Relaxed structures from a DFT study of these cases:
- the reaction OH* + Hthd → thd* + H2O (Hthd = 2,2,6,6-tetramethyl-3,5-heptanedione (enol)) on methylated amorphous SiO2 (a model of SiOCH), with 2.8 Si-CH3 and 1.4 OH per nm²
- the reaction Hthd → thd* + H* (by O-H scission, opening one of the surface's Si-O bonds; Hthd = 2,2,6,6-tetramethyl-3,5-heptanedione (enol)) on methylated amorphous SiO2 (a model of SiOCH), with 2.8 Si-CH3 and 1.4 OH per nm²
- 2,2,6,6-tetramethyl-3,5-heptanedione (enol) adsorbed on methylated amorphous SiO2 (a model of SiOCH), with 2.8 Si-CH3 and 1.4 OH per nm²

They can include metastable forms and reference structures, such as a clean host or a free molecule. Learned potentials proposed many of the starting structures, and made any amorphous part.

A slab (C15H40O58Si29), relaxed in r2SCAN+rVV10 with the first 34 atoms held:
142
Lattice="12.0481 0 0 -0.1842 12.0409 0 0 0 35" pbc="T T F"
H 6.495 8.504 6
H 1.397 2.37 6.221
H 5.891 4.253 6.189
H 11.44 11.547 6.236
O 0.269 11.59 6.618
O 0.771 2.226 6.933
O 8.161 3.645 7.092
H 10.634 4.226 7.212
Si 6.606 3.958 7.436
Si 6.571 8.685 7.449
Si 0.771 0.764 7.654
O 7.192 10.182 7.744
H 2.94 4.14 7.884
Si 9.444 3.98 8.027
O 5.941 2.668 8.148
O 7.549 7.546 8.092
O 5.076 8.57 8.086
O 2.237 0.405 8.21
O 6.488 5.182 8.481
O 9.145 0.083 8.704
O 11.695 0.874 8.784
O 9.067 5.368 8.81
O 3.884 10.753 8.875
O 9.703 2.679 8.951
Si 7.654 6.183 8.968
Si 7.948 10.878 9
Si 3.326 0.06 9.346
Si 10.2 1.178 9.301
Si 4.285 9.267 9.312
O 8.806 9.659 9.647
O 2.968 8.441 9.835
O 6.863 11.426 10.101
O 5.329 9.28 10.562
O 2.308 11.819 10.685
Si 3.008 4.297 9.332
O 3.006 5.892 9.466
O 4.474 1.163 9.664
Si 5.365 2.517 9.669
O 4.377 3.744 9.99
O 1.795 3.601 10.156
O 7.311 6.468 10.516
Si 2.851 7.022 10.579
O 6.539 2.644 10.802
O 10.325 1.085 10.904
Si 9.205 9.489 11.214
O 1.413 6.791 11.296
O 10.678 10.045 11.485
O 11.73 3.245 11.566
O 4.142 7.027 11.576
Si 1.301 3.311 11.675
O 9.025 7.975 11.722
Si 7.092 11.471 11.713
Si 10.47 2.314 11.95
O 9.047 3.149 11.891
Si 4.975 8.394 11.914
O 7.925 0.855 12.043
Si 7.575 2.42 12.033
Si 7.682 7.095 11.951
Si 2.011 0.295 12.132
O 8.176 10.357 12.098
O 1.982 1.928 12.217
O 0.324 11.834 12.348
O 6.415 7.966 12.518
O 1.691 4.571 12.652
O 5.865 11.275 12.748
Si 1.16 6.117 12.757
Si 11.439 10.606 12.795
O 3.985 9.238 12.868
O 8.005 5.964 13.032
O 2.758 11.614 13.247
O 0.282 9.345 13.27
O 10.762 1.788 13.434
O 11.697 6.123 13.354
O 7.044 2.761 13.528
H 9.219 3.886 13.729
O 1.932 7.163 13.751
Si 3.36 10.275 13.945
O 10.426 11.225 13.915
Si 1.132 8.476 14.343
Si 5.962 11.26 14.412
Si 10.297 0.681 14.532
O 9.168 4.271 14.614
Si 8.503 5.763 14.571
H 8.267 10.357 14.664
O 8.723 0.975 14.759
H 7.018 9.125 14.799
O 6.181 0.744 14.94
Si 7.362 1.861 14.891
Si 11.3 6.479 14.934
O 2.264 9.501 14.864
O 4.533 10.702 14.948
O 9.708 6.798 14.963
H 3.125 1.393 15.062
C 7.276 10.153 15.061
H 1.379 1.654 15.275
H 6.222 5.467 15.42
O 0.05 7.858 15.373
H 2.517 2.968 15.579
C 2.368 1.889 15.671
C 7.098 6.042 15.725
H 6.827 7.1 15.708
H 11.446 4.164 15.779
O 11.028 0.906 15.932
H 0.899 5.072 16.033
C 11.856 5.134 16.059
H 7.315 10.231 16.15
H 11.81 0.403 16.256
H 4.06 8.028 16.327
C 7.29 2.763 16.488
H 6.412 3.403 16.557
H 8.184 3.354 16.667
H 7.351 5.781 16.753
H 4.669 1.346 17.023
O 0.845 11.635 16.961
C 2.499 1.483 17.148
H 11.567 5.35 17.091
H 2.667 7.222 17.066
H 7.21 2.006 17.272
C 3.663 7.623 17.26
C 2.006 12.035 17.278
H 0.924 10.144 17.353
H 4.05 2.916 17.531
C 3.905 1.837 17.628
H 0.451 2.072 17.633
H 4.312 6.808 17.586
O 1.437 9.339 17.702
H 5.421 9.7 17.659
C 2.97 11.111 17.756
H 1.672 3.313 17.936
C 2.654 9.779 17.92
C 1.464 2.243 17.993
H 3.974 11.44 17.953
C 3.621 8.703 18.356
C 5.029 9.249 18.573
H 4.056 1.576 18.678
H 5.693 8.43 18.856
H 1.519 1.942 19.042
H 5.058 9.994 19.372
H 2.095 7.667 19.515
C 3.091 8.084 19.659
H 3.762 7.285 19.98
H 3.042 8.83 20.456

A slab (C15H40O58Si29), relaxed in r2SCAN+rVV10 with the first 34 atoms held:
142
Lattice="12.0481 0 0 -0.1842 12.0409 0 0 0 35" pbc="T T F"
H 6.495 8.504 6
H 1.397 2.37 6.221
H 5.891 4.253 6.189
H 11.44 11.547 6.236
O 0.269 11.59 6.618
O 0.771 2.226 6.933
O 8.161 3.645 7.092
H 10.634 4.226 7.212
Si 6.606 3.958 7.436
Si 6.571 8.685 7.449
Si 0.771 0.764 7.654
O 7.192 10.182 7.744
H 2.94 4.14 7.884
Si 9.444 3.98 8.027
O 5.941 2.668 8.148
O 7.549 7.546 8.092
O 5.076 8.57 8.086
O 2.237 0.405 8.21
O 6.488 5.182 8.481
O 9.145 0.083 8.704
O 11.695 0.874 8.784
O 9.067 5.368 8.81
O 3.884 10.753 8.875
O 9.703 2.679 8.951
Si 7.654 6.183 8.968
Si 7.948 10.878 9
Si 3.326 0.06 9.346
Si 10.2 1.178 9.301
Si 4.285 9.267 9.312
O 8.806 9.659 9.647
O 2.968 8.441 9.835
O 6.863 11.426 10.101
O 5.329 9.28 10.562
O 2.308 11.819 10.685
Si 3.008 4.297 9.332
O 3.004 5.893 9.468
O 4.474 1.164 9.664
Si 5.365 2.517 9.669
O 4.377 3.744 9.99
O 1.794 3.601 10.156
O 7.31 6.467 10.516
Si 2.851 7.023 10.581
O 6.539 2.643 10.803
O 10.326 1.085 10.904
Si 9.204 9.489 11.214
O 1.415 6.793 11.302
O 10.678 10.046 11.483
O 11.729 3.247 11.565
O 4.143 7.027 11.577
Si 1.3 3.313 11.675
O 9.025 7.974 11.721
Si 7.092 11.47 11.713
Si 10.47 2.314 11.95
O 9.046 3.148 11.893
Si 4.975 8.395 11.914
O 7.926 0.854 12.043
Si 7.575 2.418 12.034
Si 7.682 7.095 11.951
Si 2.011 0.296 12.132
O 8.175 10.355 12.099
O 1.98 1.929 12.216
O 0.325 11.833 12.347
O 6.415 7.966 12.517
O 1.692 4.571 12.652
Si 1.162 6.118 12.762
Si 11.44 10.605 12.793
O 5.866 11.275 12.75
O 3.985 9.239 12.867
O 8.005 5.964 13.031
O 2.759 11.617 13.245
O 0.281 9.341 13.264
O 10.765 1.787 13.434
O 11.699 6.124 13.358
O 7.044 2.757 13.53
H 9.222 3.884 13.724
O 1.935 7.161 13.759
Si 3.358 10.277 13.943
O 10.429 11.223 13.914
Si 1.131 8.477 14.342
Si 5.962 11.255 14.414
Si 10.301 0.68 14.531
O 9.173 4.27 14.61
Si 8.504 5.76 14.569
H 7.036 9.119 14.733
H 8.27 10.371 14.714
O 8.728 0.973 14.759
O 6.187 0.738 14.946
Si 7.366 1.858 14.893
Si 11.3 6.482 14.936
O 2.26 9.506 14.86
O 4.53 10.704 14.948
O 9.707 6.798 14.961
H 3.124 1.397 15.064
C 7.267 10.135 15.058
H 1.378 1.654 15.271
H 6.226 5.46 15.426
O 0.048 7.863 15.373
H 2.511 2.972 15.576
C 2.364 1.893 15.67
C 7.102 6.036 15.726
H 6.828 7.093 15.71
H 11.438 4.171 15.794
O 11.035 0.905 15.93
H 0.899 5.071 16.027
C 11.856 5.14 16.065
H 7.258 10.157 16.151
H 11.816 0.4 16.254
H 4.191 8.165 16.3
C 7.296 2.762 16.488
H 6.411 3.394 16.562
H 8.185 3.362 16.662
H 7.36 5.776 16.753
H 2.782 7.291 16.924
H 4.664 1.362 17.032
O 0.852 11.631 16.95
C 2.492 1.488 17.147
H 11.58 5.364 17.097
C 3.759 7.698 17.188
H 7.228 2.006 17.275
H 0.939 10.139 17.338
C 2.007 12.039 17.276
H 4.034 2.931 17.532
H 4.41 6.877 17.495
C 3.895 1.852 17.631
H 0.438 2.058 17.631
O 1.456 9.338 17.688
H 5.446 9.789 17.775
C 2.974 11.121 17.759
H 1.646 3.314 17.926
C 2.668 9.786 17.916
C 1.45 2.242 17.989
H 3.974 11.458 17.964
C 3.644 8.714 18.34
C 5.026 9.284 18.647
H 4.043 1.594 18.683
H 5.699 8.469 18.92
H 1.509 1.946 19.04
H 2.11 7.564 19.374
H 4.998 9.99 19.479
C 3.08 8.012 19.585
H 3.769 7.226 19.901
H 2.964 8.716 20.412

A slab (C15H40O58Si29), relaxed in r2SCAN+rVV10 with the first 34 atoms held:
142
Lattice="12.0481 0 0 -0.1842 12.0409 0 0 0 35" pbc="T T F"
H 6.495 8.504 6
H 1.397 2.37 6.221
H 5.891 4.253 6.189
H 11.44 11.547 6.236
O 0.269 11.59 6.618
O 0.771 2.226 6.933
O 8.161 3.645 7.092
H 10.634 4.226 7.212
Si 6.606 3.958 7.436
Si 6.571 8.685 7.449
Si 0.771 0.764 7.654
O 7.192 10.182 7.744
H 2.94 4.14 7.884
Si 9.444 3.98 8.027
O 5.941 2.668 8.148
O 7.549 7.546 8.092
O 5.076 8.57 8.086
O 2.237 0.405 8.21
O 6.488 5.182 8.481
O 9.145 0.083 8.704
O 11.695 0.874 8.784
O 9.067 5.368 8.81
O 3.884 10.753 8.875
O 9.703 2.679 8.951
Si 7.654 6.183 8.968
Si 7.948 10.878 9
Si 3.326 0.06 9.346
Si 10.2 1.178 9.301
Si 4.285 9.267 9.312
O 8.806 9.659 9.647
O 2.968 8.441 9.835
O 6.863 11.426 10.101
O 5.329 9.28 10.562
O 2.308 11.819 10.685
Si 3.015 4.297 9.331
O 3.008 5.891 9.473
O 4.474 1.164 9.664
Si 5.367 2.515 9.671
O 4.385 3.746 9.989
O 1.803 3.59 10.145
O 7.305 6.468 10.513
Si 2.846 7.025 10.582
O 6.538 2.628 10.811
O 10.324 1.082 10.903
Si 9.2 9.484 11.213
O 1.402 6.8 11.288
O 11.73 3.251 11.54
O 10.677 10.037 11.481
O 4.132 7.035 11.585
Si 1.301 3.315 11.664
O 9.021 7.97 11.719
Si 7.091 11.469 11.716
Si 10.471 2.325 11.928
O 9.046 3.152 11.875
Si 7.676 7.093 11.948
Si 4.971 8.399 11.92
Si 7.581 2.413 12.037
Si 2.008 0.297 12.129
O 7.937 0.848 12.058
O 8.172 10.351 12.099
O 1.971 1.929 12.214
O 0.317 11.838 12.339
O 6.412 7.965 12.517
O 1.677 4.58 12.631
Si 1.152 6.123 12.75
Si 11.44 10.605 12.784
O 5.866 11.283 12.756
O 3.99 9.249 12.88
O 8.006 5.957 13.021
O 0.284 9.354 13.276
O 2.741 11.611 13.25
O 10.768 1.805 13.417
O 11.692 6.133 13.357
O 7.077 2.755 13.541
H 9.234 3.898 13.713
O 1.928 7.174 13.734
O 10.423 11.236 13.897
Si 3.356 10.281 13.958
Si 1.137 8.477 14.344
Si 5.959 11.261 14.422
Si 10.315 0.694 14.505
O 9.19 4.279 14.601
Si 8.502 5.763 14.562
H 7.02 9.115 14.74
H 8.261 10.362 14.73
O 8.767 0.988 14.828
Si 7.387 1.868 14.912
Si 11.29 6.494 14.933
O 2.257 9.511 14.882
O 6.22 0.742 14.953
H 3.351 1.615 15.045
O 9.697 6.814 14.953
O 4.519 10.735 14.96
C 7.254 10.13 15.067
H 1.668 2.105 15.165
O 3.236 4.197 15.443
H 6.232 5.402 15.398
O 0.053 7.866 15.378
H 3.491 5.693 15.582
C 2.491 1.64 15.714
C 7.085 6.013 15.7
H 6.768 7.058 15.66
H 11.399 4.191 15.785
H 0.027 0.808 15.89
O 11.119 0.899 15.895
H 2.238 0.603 15.964
H 0.871 5.077 16.029
C 11.829 5.152 16.066
O 3.63 6.538 16.143
H 7.232 10.151 16.16
C 7.303 2.784 16.498
H 6.409 3.403 16.572
C 3.183 3.849 16.645
H 8.183 3.401 16.662
H 7.334 5.781 16.736
C 2.803 2.408 16.996
H 4.83 1.619 17.058
H 11.547 5.376 17.097
H 4.93 8.475 17.053
H 7.253 2.033 17.291
H 2.44 8.573 17.282
H 0.716 2.893 17.425
C 3.615 6.125 17.393
C 3.972 1.725 17.721
C 3.432 4.794 17.693
C 1.568 2.413 17.909
H 3.666 0.722 18.03
H 1.289 1.382 18.143
C 4.99 8.079 18.067
H 5.902 7.485 18.157
C 2.495 8.126 18.273
C 3.748 7.241 18.404
H 1.584 7.549 18.447
H 4.279 2.278 18.611
H 3.407 4.478 18.723
H 5.059 8.918 18.762
H 1.758 2.926 18.853
H 2.541 8.928 19.013
C 3.855 6.711 19.832
H 4.713 6.047 19.951
H 2.953 6.172 20.131
H 3.982 7.551 20.517

A slab (C15H40O58Si29), relaxed in r2SCAN+rVV10 with the first 34 atoms held:
142
Lattice="12.0481 0 0 -0.1842 12.0409 0 0 0 35" pbc="T T F"
H 6.495 8.504 6
H 1.397 2.37 6.221
H 5.891 4.253 6.189
H 11.44 11.547 6.236
O 0.269 11.59 6.618
O 0.771 2.226 6.933
O 8.161 3.645 7.092
H 10.634 4.226 7.212
Si 6.606 3.958 7.436
Si 6.571 8.685 7.449
Si 0.771 0.764 7.654
O 7.192 10.182 7.744
H 2.94 4.14 7.884
Si 9.444 3.98 8.027
O 5.941 2.668 8.148
O 7.549 7.546 8.092
O 5.076 8.57 8.086
O 2.237 0.405 8.21
O 6.488 5.182 8.481
O 9.145 0.083 8.704
O 11.695 0.874 8.784
O 9.067 5.368 8.81
O 3.884 10.753 8.875
O 9.703 2.679 8.951
Si 7.654 6.183 8.968
Si 7.948 10.878 9
Si 3.326 0.06 9.346
Si 10.2 1.178 9.301
Si 4.285 9.267 9.312
O 8.806 9.659 9.647
O 2.968 8.441 9.835
O 6.863 11.426 10.101
O 5.329 9.28 10.562
O 2.308 11.819 10.685
Si 3.016 4.298 9.331
O 3.012 5.892 9.473
O 4.474 1.163 9.664
Si 5.367 2.515 9.671
O 4.385 3.746 9.99
O 1.803 3.591 10.145
O 7.304 6.468 10.513
Si 2.846 7.024 10.582
O 6.538 2.629 10.811
O 10.324 1.082 10.903
Si 9.2 9.484 11.213
O 1.4 6.798 11.285
O 11.731 3.251 11.54
O 10.677 10.036 11.481
O 4.131 7.036 11.587
Si 1.303 3.316 11.664
O 9.02 7.97 11.719
Si 7.091 11.471 11.716
Si 10.472 2.326 11.927
O 9.047 3.153 11.871
Si 7.676 7.093 11.948
Si 4.971 8.4 11.921
Si 7.582 2.414 12.036
Si 2.007 0.297 12.129
O 7.937 0.849 12.058
O 8.172 10.352 12.099
O 1.973 1.93 12.213
O 0.315 11.841 12.337
O 6.412 7.966 12.517
O 1.678 4.581 12.63
Si 1.152 6.124 12.748
Si 11.44 10.607 12.783
O 5.865 11.285 12.754
O 3.991 9.251 12.881
O 8.005 5.957 13.021
O 0.287 9.359 13.276
O 2.737 11.611 13.251
O 10.766 1.807 13.417
O 11.692 6.132 13.357
O 7.083 2.759 13.541
H 9.234 3.898 13.715
O 1.928 7.176 13.73
O 10.422 11.237 13.896
Si 3.355 10.282 13.959
Si 1.139 8.479 14.343
Si 5.957 11.266 14.42
Si 10.315 0.695 14.505
O 9.196 4.283 14.6
Si 8.503 5.765 14.561
H 8.254 10.353 14.709
O 8.766 0.986 14.827
H 7.002 9.118 14.767
O 6.218 0.748 14.949
Si 7.389 1.87 14.911
Si 11.29 6.495 14.932
O 9.697 6.818 14.949
O 2.26 9.509 14.885
H 3.274 1.615 15.025
O 4.518 10.741 14.959
C 7.252 10.137 15.068
H 1.608 2.139 15.202
O 3.212 4.201 15.424
H 6.236 5.4 15.405
O 0.054 7.867 15.376
H 3.471 5.701 15.551
C 2.44 1.657 15.724
C 7.087 6.015 15.701
H 6.768 7.058 15.655
H 11.411 4.19 15.78
H 0.029 0.846 15.883
O 11.118 0.899 15.895
H 2.176 0.626 15.985
H 0.865 5.095 16.062
C 11.823 5.156 16.071
O 3.62 6.546 16.108
H 7.25 10.181 16.16
C 7.312 2.785 16.499
H 6.423 3.412 16.574
C 3.197 3.857 16.628
H 8.196 3.393 16.664
H 7.341 5.788 16.737
H 4.796 8.567 16.948
H 4.826 1.606 16.982
C 2.809 2.42 16.993
H 11.512 5.375 17.096
H 7.255 2.033 17.29
H 2.314 8.488 17.332
C 3.649 6.134 17.358
H 0.748 2.94 17.501
C 3.994 1.721 17.675
C 3.485 4.803 17.665
H 3.687 0.722 17.993
C 1.608 2.442 17.951
H 5.898 7.637 17.978
C 4.947 8.171 17.952
H 1.319 1.415 18.19
C 2.473 8.059 18.321
C 3.785 7.255 18.364
H 4.339 2.268 18.555
H 1.617 7.427 18.569
H 5.007 9.011 18.647
H 3.496 4.488 18.696
H 1.843 2.948 18.889
H 2.522 8.873 19.047
H 4.919 6.117 19.837
C 4.019 6.732 19.779
H 3.173 6.143 20.138
H 4.144 7.577 20.458

A slab (C15H40O58Si29), relaxed in r2SCAN+rVV10 with the first 34 atoms held:
142
Lattice="12.0481 0 0 -0.1842 12.0409 0 0 0 35" pbc="T T F"
H 6.495 8.504 6
H 1.397 2.37 6.221
H 5.891 4.253 6.189
H 11.44 11.547 6.236
O 0.269 11.59 6.618
O 0.771 2.226 6.933
O 8.161 3.645 7.092
H 10.634 4.226 7.212
Si 6.606 3.958 7.436
Si 6.571 8.685 7.449
Si 0.771 0.764 7.654
O 7.192 10.182 7.744
H 2.94 4.14 7.884
Si 9.444 3.98 8.027
O 5.941 2.668 8.148
O 7.549 7.546 8.092
O 5.076 8.57 8.086
O 2.237 0.405 8.21
O 6.488 5.182 8.481
O 9.145 0.083 8.704
O 11.695 0.874 8.784
O 9.067 5.368 8.81
O 3.884 10.753 8.875
O 9.703 2.679 8.951
Si 7.654 6.183 8.968
Si 7.948 10.878 9
Si 3.326 0.06 9.346
Si 10.2 1.178 9.301
Si 4.285 9.267 9.312
O 8.806 9.659 9.647
O 2.968 8.441 9.835
O 6.863 11.426 10.101
O 5.329 9.28 10.562
O 2.308 11.819 10.685
Si 3.018 4.298 9.333
O 3.024 5.894 9.468
O 4.476 1.162 9.663
Si 5.371 2.512 9.673
O 4.385 3.741 9.993
O 1.802 3.61 10.159
O 7.299 6.465 10.514
Si 2.854 7.023 10.579
O 6.54 2.626 10.818
O 10.329 1.084 10.904
Si 9.207 9.47 11.207
O 1.414 6.791 11.289
O 10.697 9.997 11.443
O 11.729 3.252 11.557
O 4.135 7.037 11.586
Si 1.299 3.318 11.674
O 9.017 7.958 11.719
Si 7.101 11.463 11.715
Si 10.476 2.314 11.947
O 9.052 3.146 11.888
Si 7.667 7.091 11.95
Si 4.969 8.405 11.92
Si 7.587 2.406 12.043
Si 2 0.295 12.129
O 7.944 0.842 12.058
O 8.182 10.343 12.09
O 1.972 1.93 12.213
O 0.31 11.833 12.319
O 6.409 7.971 12.519
O 1.679 4.577 12.657
Si 11.438 10.589 12.75
Si 1.156 6.127 12.752
O 5.875 11.276 12.754
O 3.985 9.256 12.875
O 7.975 5.954 13.031
O 11.687 6.153 13.333
O 0.305 9.356 13.252
O 2.732 11.62 13.258
O 10.778 1.791 13.433
O 7.087 2.742 13.552
H 9.225 3.9 13.729
O 1.929 7.168 13.75
O 10.362 11.196 13.808
Si 3.352 10.287 13.958
Si 1.136 8.488 14.338
Si 5.969 11.251 14.418
Si 10.343 0.633 14.492
O 9.188 4.294 14.612
Si 8.497 5.775 14.564
H 7.024 9.102 14.724
H 8.266 10.345 14.716
O 8.798 0.976 14.829
Si 7.418 1.847 14.916
Si 11.281 6.514 14.907
O 9.689 6.837 14.924
O 2.268 9.501 14.884
O 6.241 0.729 14.961
H 3.092 1.717 14.971
O 4.523 10.739 14.952
C 7.26 10.113 15.057
H 1.347 1.935 15.168
H 2.445 3.313 15.366
O 0.041 7.883 15.364
C 2.324 2.241 15.543
H 6.248 5.427 15.48
H 11.511 4.186 15.658
C 7.113 6.036 15.745
H 6.811 7.085 15.718
O 11.277 0.583 15.784
C 11.803 5.165 16.036
H 7.245 10.13 16.149
H 0.84 5.186 16.165
H 11.547 1.301 16.392
C 7.348 2.761 16.505
H 6.486 3.423 16.565
H 8.252 3.337 16.684
H 2.923 11.897 16.703
H 7.405 5.8 16.769
H 1.353 0.034 16.859
H 4.619 1.727 16.884
C 2.49 1.894 17.033
H 11.353 5.295 17.023
C 2.313 0.381 17.237
H 7.245 2.013 17.295
H 4.089 3.356 17.304
C 3.897 2.294 17.473
O 0.19 2.297 17.584
C 1.396 2.612 17.808
H 2.387 0.12 18.296
H 4.073 2.071 18.529
H 11.509 3.212 18.523
C 1.693 3.627 18.759
H 0.677 6.94 18.826
H 2.714 3.904 18.949
O 11.471 3.958 19.225
C 0.681 4.285 19.425
H 11.195 6.498 19.599
H 2.871 6.02 19.745
C 0.208 6.671 19.774
C 0.874 5.428 20.392
H 0.314 7.516 20.458
C 2.349 5.72 20.655
H 2.862 4.855 21.081
H 2.429 6.541 21.369
H 11.162 4.878 21.553
C 0.174 5.072 21.712
H 0.623 4.186 22.167
H 0.276 5.904 22.411

A slab (C15H40O58Si29), relaxed in r2SCAN+rVV10 with the first 34 atoms held:
142
Lattice="12.0481 0 0 -0.1842 12.0409 0 0 0 35" pbc="T T F"
H 6.495 8.504 6
H 1.397 2.37 6.221
H 5.891 4.253 6.189
H 11.44 11.547 6.236
O 0.269 11.59 6.618
O 0.771 2.226 6.933
O 8.161 3.645 7.092
H 10.634 4.226 7.212
Si 6.606 3.958 7.436
Si 6.571 8.685 7.449
Si 0.771 0.764 7.654
O 7.192 10.182 7.744
H 2.94 4.14 7.884
Si 9.444 3.98 8.027
O 5.941 2.668 8.148
O 7.549 7.546 8.092
O 5.076 8.57 8.086
O 2.237 0.405 8.21
O 6.488 5.182 8.481
O 9.145 0.083 8.704
O 11.695 0.874 8.784
O 9.067 5.368 8.81
O 3.884 10.753 8.875
O 9.703 2.679 8.951
Si 7.654 6.183 8.968
Si 7.948 10.878 9
Si 3.326 0.06 9.346
Si 10.2 1.178 9.301
Si 4.285 9.267 9.312
O 8.806 9.659 9.647
O 2.968 8.441 9.835
O 6.863 11.426 10.101
O 5.329 9.28 10.562
O 2.308 11.819 10.685
Si 3.01 4.296 9.331
O 3.005 5.891 9.467
O 4.474 1.164 9.664
Si 5.365 2.517 9.669
O 4.379 3.745 9.99
O 1.798 3.594 10.153
O 7.307 6.466 10.515
Si 2.849 7.022 10.579
O 6.54 2.642 10.8
O 10.325 1.086 10.904
Si 9.199 9.488 11.216
O 1.409 6.791 11.292
O 10.672 10.039 11.5
O 11.731 3.247 11.557
O 4.138 7.029 11.579
Si 1.301 3.308 11.671
O 9.02 7.972 11.72
Si 7.089 11.474 11.713
Si 10.47 2.318 11.944
O 9.047 3.152 11.886
Si 4.975 8.395 11.915
O 7.929 0.856 12.043
Si 7.576 2.42 12.031
Si 7.68 7.091 11.95
Si 2.002 0.291 12.13
O 8.167 10.354 12.099
O 1.978 1.925 12.218
O 0.311 11.838 12.334
O 6.413 7.961 12.519
O 1.694 4.569 12.645
O 5.859 11.288 12.746
Si 1.157 6.113 12.752
Si 11.435 10.612 12.803
O 3.992 9.24 12.875
O 8.008 5.959 13.028
O 11.695 6.115 13.347
O 0.29 9.361 13.286
O 2.731 11.597 13.25
O 10.765 1.798 13.43
O 7.043 2.765 13.524
H 9.218 3.879 13.722
O 1.93 7.159 13.746
O 10.429 11.237 13.926
Si 3.354 10.271 13.952
Si 1.132 8.47 14.346
Si 5.952 11.273 14.41
Si 10.301 0.699 14.534
O 9.163 4.26 14.609
Si 8.502 5.754 14.567
H 8.257 10.379 14.693
O 8.727 0.989 14.76
H 7.015 9.134 14.76
O 6.185 0.754 14.942
Si 7.364 1.873 14.891
Si 11.302 6.464 14.93
O 2.278 9.476 14.881
O 4.519 10.731 14.947
O 9.71 6.784 14.962
H 3.194 1.321 15.123
C 7.258 10.156 15.058
H 1.462 1.668 15.325
H 6.218 5.471 15.415
O 0.048 7.844 15.368
C 2.458 1.849 15.732
H 2.662 2.92 15.654
C 7.096 6.045 15.715
H 6.832 7.105 15.683
H 11.419 4.153 15.791
O 11.035 0.941 15.929
H 0.901 5.022 15.99
C 11.861 5.114 16.05
H 7.265 10.203 16.15
H 11.817 0.44 16.259
C 7.286 2.775 16.488
H 4.392 8.357 16.515
H 6.407 3.414 16.554
H 8.178 3.365 16.675
H 7.344 5.796 16.748
O 0.818 11.649 16.959
H 4.716 1.178 17.11
H 11.612 5.348 17.088
C 2.554 1.42 17.204
H 7.201 2.016 17.27
H 2.366 7.018 17.323
H 0.803 10.201 17.331
C 1.991 11.989 17.317
H 4.168 2.771 17.626
C 4.647 8.551 17.558
H 5.195 9.493 17.598
C 3.968 1.701 17.708
H 0.526 2.091 17.667
O 1.247 9.345 17.686
C 2.88 11.014 17.821
H 5.306 7.754 17.91
C 1.541 2.219 18.042
H 1.793 3.281 17.991
C 2.474 9.697 17.958
H 3.895 11.278 18.064
C 2.677 7.234 18.347
C 3.386 8.586 18.434
H 3.362 6.45 18.674
H 4.089 1.422 18.758
H 1.788 7.204 18.977
H 1.569 1.912 19.09
C 3.781 8.872 19.893
H 4.321 9.815 19.982
H 4.428 8.071 20.257
H 2.9 8.92 20.535

A slab (C4H20O56Si29), relaxed in r2SCAN+rVV10 with the first 34 atoms held:
109
Lattice="12.0481 0 0 -0.1842 12.0409 0 0 0 35" pbc="T T F"
H 6.495 8.504 6
H 1.397 2.37 6.221
H 5.891 4.253 6.189
H 11.44 11.547 6.236
O 0.269 11.59 6.618
O 0.771 2.226 6.933
O 8.161 3.645 7.092
H 10.634 4.226 7.212
Si 6.606 3.958 7.436
Si 6.571 8.685 7.449
Si 0.771 0.764 7.654
O 7.192 10.182 7.744
H 2.94 4.14 7.884
Si 9.444 3.98 8.027
O 5.941 2.668 8.148
O 7.549 7.546 8.092
O 5.076 8.57 8.086
O 2.237 0.405 8.21
O 6.488 5.182 8.481
O 9.145 0.083 8.704
O 11.695 0.874 8.784
O 9.067 5.368 8.81
O 3.884 10.753 8.875
O 9.703 2.679 8.951
Si 7.654 6.183 8.968
Si 7.948 10.878 9
Si 3.326 0.06 9.346
Si 10.2 1.178 9.301
Si 4.285 9.267 9.312
O 8.806 9.659 9.647
O 2.968 8.441 9.835
O 6.863 11.426 10.101
O 5.329 9.28 10.562
O 2.308 11.819 10.685
Si 3.012 4.297 9.332
O 3.008 5.892 9.471
O 4.473 1.164 9.663
Si 5.367 2.516 9.67
O 4.381 3.744 9.99
O 1.799 3.596 10.151
O 7.307 6.466 10.516
Si 2.85 7.024 10.582
O 6.538 2.632 10.808
O 10.324 1.084 10.903
Si 9.204 9.482 11.211
O 1.409 6.795 11.295
O 10.684 10.027 11.472
O 11.729 3.253 11.552
O 4.138 7.032 11.582
Si 1.3 3.314 11.669
O 9.019 7.97 11.721
Si 7.093 11.467 11.715
Si 10.469 2.323 11.935
O 9.044 3.151 11.878
Si 4.969 8.402 11.919
Si 7.577 2.415 12.037
Si 7.674 7.094 11.953
Si 2.009 0.295 12.132
O 7.928 0.849 12.061
O 8.185 10.358 12.096
O 1.971 1.928 12.216
O 0.319 11.831 12.334
O 6.41 7.97 12.518
O 1.69 4.573 12.643
O 5.865 11.259 12.745
Si 1.161 6.12 12.757
Si 11.443 10.597 12.776
O 3.972 9.248 12.866
O 8.001 5.965 13.034
O 0.287 9.348 13.272
O 2.736 11.619 13.264
O 10.764 1.795 13.42
O 11.701 6.126 13.36
O 7.068 2.762 13.537
H 9.214 3.893 13.731
O 1.937 7.166 13.747
O 10.424 11.222 13.892
Si 3.354 10.28 13.957
Si 1.138 8.475 14.345
Si 5.963 11.249 14.412
Si 10.308 0.68 14.503
O 9.173 4.278 14.617
Si 8.502 5.769 14.574
H 8.269 10.356 14.686
O 8.764 1.004 14.82
H 7.029 9.113 14.77
O 6.214 0.733 14.923
Si 7.373 1.866 14.905
Si 11.301 6.482 14.939
O 2.258 9.506 14.882
O 4.53 10.711 14.95
O 9.71 6.807 14.954
C 7.272 10.137 15.058
H 6.231 5.461 15.43
O 0.057 7.861 15.378
C 7.102 6.045 15.729
H 6.822 7.1 15.709
H 11.426 4.172 15.78
O 11.124 0.861 15.888
H 11.914 0.337 16.029
H 0.881 5.07 16.068
C 11.838 5.137 16.071
H 7.281 10.193 16.149
C 7.252 2.766 16.497
H 6.354 3.381 16.549
H 8.123 3.382 16.697
H 7.358 5.791 16.759
H 11.528 5.352 17.096
H 7.175 2.005 17.278
